Relaxed crystal structures

SrMoO4 (I41/amd), relaxed in r2SCAN:
{"group": "I4_1/amd", "origin": 2, "cell": {"a": 7.677, "c": 6.824}, "sites": [["Sr", "4a", 0, 0.75, 0.125], ["Mo", "4b", 0, 0.25, 0.375], ["O", "16h", 0, 0.069, 0.215]]}

SrMoO4 (P-4), relaxed in r2SCAN:
{"group": "P-4", "cell": {"a": 5.42, "c": 9.203}, "sites": [["Mo", "1a", 0, 0, 0], ["Sr", "1c", 0.5, 0.5, 0], ["Mo", "2g", 0, 0.5, 0.3053], ["Sr", "2g", 0, 0.5, 0.6738], ["O", "4h", 0.2255, 0.8463, 0.1077], ["O", "4h", 0.2349, 0.3363, 0.2084], ["O", "4h", 0.1597, 0.6973, 0.4242]]}

SrMo2O7 (Cmme), relaxed in r2SCAN:
{"group": "Cmme", "cell": {"a": 8.648, "b": 15.35, "c": 5.25}, "sites": [["Sr", "4a", 0.25, 0, 0], ["Mo", "8m", 0, 0.1342, 0.5199], ["O", "8m", 0, 0.0596, 0.2643], ["O", "16o", 0.1591, 0.1195, 0.7142], ["O", "4g", 0, 0.25, 0.401]]}

SrMo2O7 (Ibam), relaxed in r2SCAN:
{"group": "Ibam", "cell": {"a": 8.944, "b": 8.814, "c": 8.874}, "sites": [["Sr", "4a", 0, 0, 0.25], ["Mo", "8j", 0.3506, 0.8488, 0], ["O", "8j", 0.1694, 0.9273, 0], ["O", "16k", 0.372, 0.7357, 0.1566], ["O", "4d", 0.5, 0, 0]]}

SrMo2O7 (C2/c), relaxed in r2SCAN:
{"group": "C2/c", "cell": {"a": 12.292, "b": 8.941, "c": 8.934, "beta": 134.37}, "sites": [["Sr", "4e", 0, -0.0023, 0.25], ["Mo", "8f", 0.8484, 0.3512, 0.8398], ["O", "8f", 0.9274, 0.1702, 0.9125], ["O", "8f", 0.7247, 0.3629, 0.8698], ["O", "8f", 0.746, 0.3814, 0.5797], ["O", "4b", 0, 0.5, 0]]}

SrWMoO7 (Aem2), relaxed in r2SCAN:
{"group": "Aem2", "cell": {"a": 5.267, "b": 8.609, "c": 15.38}, "sites": [["Sr", "4a", 0, 0, 0], ["Mo", "4c", 0.5211, 0.25, 0.135], ["W", "4c", 0.5187, 0.25, 0.3664], ["O", "4c", 0.2665, 0.25, 0.0608], ["O", "4c", 0.2649, 0.25, 0.4427], ["O", "8d", 0.7148, 0.0902, 0.1207], ["O", "8d", 0.7157, 0.0893, 0.3814], ["O", "4c", 0.4017, 0.25, 0.2513]]}

SrMoO4 (I222), relaxed in r2SCAN:
{"group": "I222", "cell": {"a": 5.236, "b": 5.611, "c": 18.384}, "sites": [["Mo", "2a", 0, 0, 0], ["Sr", "2c", 0, 0, 0.5], ["Mo", "4j", 0, 0.5, 0.1523], ["Sr", "4j", 0, 0.5, 0.6636], ["O", "8k", 0.2091, 0.8267, 0.0548], ["O", "8k", 0.2477, 0.3409, 0.1055], ["O", "8k", 0.1504, 0.7007, 0.212]]}

SrMoO4 (P4/nbm), relaxed in r2SCAN:
{"group": "P4/nbm", "origin": 1, "cell": {"a": 5.891, "c": 5.031}, "sites": [["Sr", "2a", 0, 0, 0], ["Mo", "2d", 0, 0.5, 0.5], ["O", "8m", 0.1656, 0.6656, 0.2771]]}

SrMo2O7 (Pccm), relaxed in r2SCAN:
{"group": "Pccm", "cell": {"a": 7.904, "b": 5.392, "c": 8.967}, "sites": [["Sr", "2e", 0, 0, 0.25], ["Mo", "4q", 0.2636, 0.5359, 0], ["O", "4q", 0.1469, 0.2591, 0], ["O", "8r", 0.2127, 0.7103, 0.1553], ["O", "2b", 0.5, 0.5, 0]]}

SrMo2O7 (P2/c), relaxed in r2SCAN:
{"group": "P2/c", "cell": {"a": 7.907, "b": 5.454, "c": 9.025, "beta": 96.94}, "sites": [["Sr", "2e", 0, -0.0574, 0.25], ["Mo", "4g", 0.2647, 0.5429, 1.0026], ["O", "4g", 0.1486, 0.269, -0.0081], ["O", "4g", 0.2353, 0.6952, 0.1662], ["O", "4g", 0.1902, 0.7301, 0.8548], ["O", "2b", 0.5, 0.5, 0]]}
